Relaxed surfaces of MnB (Pnma)

Miller indices refer to the conventional cell with roughly a = 5.5 Å, b = 3.0 Å, c = 4.1 Å. A slab's termination, or an adsorbate's site, needn't be the most stable one. Unless it was free, the lattice is the bulk crystal's, which may come from another functional.

A (210) slab with O added as an adsorbate (B40Mn40O, net moment 78 μB), relaxed in RPBE with the first 40 atoms held:
81
Lattice="-8.2826 0 0 -4.1413 -8.1314 0 0 0 23.1226" pbc="T T F"
B -8.802 -6.73 5.964
B -4.66 -6.73 5.964
B -5.693 -2.664 5.964
B -1.552 -2.664 5.964
Mn -8.784 -4.59 6.071
Mn -4.643 -4.59 6.071
Mn -5.711 -0.524 6.071
Mn -1.569 -0.524 6.071
B -11.95 -8.098 6.475
B -7.809 -8.098 6.475
Mn -10.855 -6.221 6.535
Mn -6.714 -6.221 6.535
B -6.686 -4.033 6.475
B -2.545 -4.033 6.475
Mn -7.781 -2.155 6.535
Mn -3.64 -2.155 6.535
B -9.89 -4.848 7.911
B -5.748 -4.848 7.911
B -4.605 -0.782 7.911
B -0.464 -0.782 7.911
Mn -8.781 -6.741 8.1
Mn -4.639 -6.741 8.1
Mn -5.714 -2.675 8.1
Mn -1.573 -2.675 8.1
Mn -7.77 -4.318 8.483
Mn -3.628 -4.318 8.483
Mn -6.725 -0.253 8.483
Mn -2.584 -0.253 8.483
B -10.828 -6.208 8.66
B -6.687 -6.208 8.66
B -7.808 -2.142 8.66
B -3.667 -2.142 8.66
B -9.877 -7.056 9.949
B -5.735 -7.056 9.949
B -8.759 -2.99 9.949
B -4.618 -2.99 9.949
Mn -9.842 -4.873 10.104
Mn -5.701 -4.873 10.104
Mn -4.652 -0.807 10.104
Mn -0.511 -0.807 10.104
Mn -7.773 -6.524 10.523
Mn -3.629 -6.523 10.521
Mn -6.723 -2.459 10.518
Mn -2.583 -2.46 10.518
B -7.808 -4.343 10.677
B -3.659 -4.342 10.678
B -6.689 -0.277 10.672
B -2.547 -0.275 10.67
B -8.758 -5.188 11.979
B -4.615 -5.189 11.962
B -5.74 -1.129 11.959
B -1.589 -1.119 11.956
Mn -9.836 -7.079 12.138
Mn -5.701 -7.077 12.134
Mn -8.79 -3.004 12.131
Mn -4.661 -3.018 12.134
Mn -6.715 -4.658 12.526
Mn -2.565 -4.66 12.546
Mn -7.777 -0.569 12.529
Mn -3.637 -0.605 12.507
B -7.818 -6.547 12.718
B -3.678 -6.539 12.711
B -6.68 -2.485 12.712
B -2.532 -2.486 12.703
B -8.72 -7.426 14.067
B -4.622 -7.373 14.139
Mn -4.677 -5.184 14.088
B -9.884 -3.255 14.082
B -5.749 -3.305 14.142
Mn -5.712 -1.127 14.09
Mn -1.567 -1.104 14.079
Mn -8.788 -5.211 14.156
Mn -10.861 -6.883 14.529
Mn -3.648 -2.728 14.523
Mn -6.709 -6.824 14.568
Mn -7.794 -2.745 14.555
B -6.748 -4.672 14.664
B -7.77 -0.61 14.669
B -3.614 -0.622 14.658
B -2.608 -4.565 14.839
O -10.203 -5.468 15.658
